Relaxed crystal structures

Pb (Im-3m), relaxed in r2SCAN:
{"group": "Im-3m", "cell": {"a": 3.957}, "sites": [["Pb", "2a", 0, 0, 0]]}

Cs4Pb9 (I4mm), relaxed in r2SCAN:
{"group": "I4mm", "cell": {"a": 11.253, "c": 9.802}, "sites": [["Cs", "8d", 0.3088, 0, 0], ["Pb", "2a", 0, 0, 0.1619], ["Pb", "8c", 0.1527, 0.1527, 0.3555], ["Pb", "8d", 0.1967, 0, 0.6185]]}

Rb4Pb9 (I4mm), relaxed in r2SCAN:
{"group": "I4mm", "cell": {"a": 10.906, "c": 9.521}, "sites": [["Rb", "8d", 0.3106, 0, 0], ["Pb", "2a", 0, 0, 0.1506], ["Pb", "8c", 0.1578, 0.1578, 0.3504], ["Pb", "8d", 0.2027, 0, 0.622]]}

Cs4Pb4Sn5 (I4mm), relaxed in r2SCAN:
{"group": "I4mm", "cell": {"a": 11.139, "c": 9.799}, "sites": [["Cs", "8d", 0.3083, 0, 0], ["Sn", "2a", 0, 0, 0.1742], ["Pb", "8c", 0.1527, 0.1527, 0.36], ["Sn", "8d", 0.1896, 0, 0.6181]]}
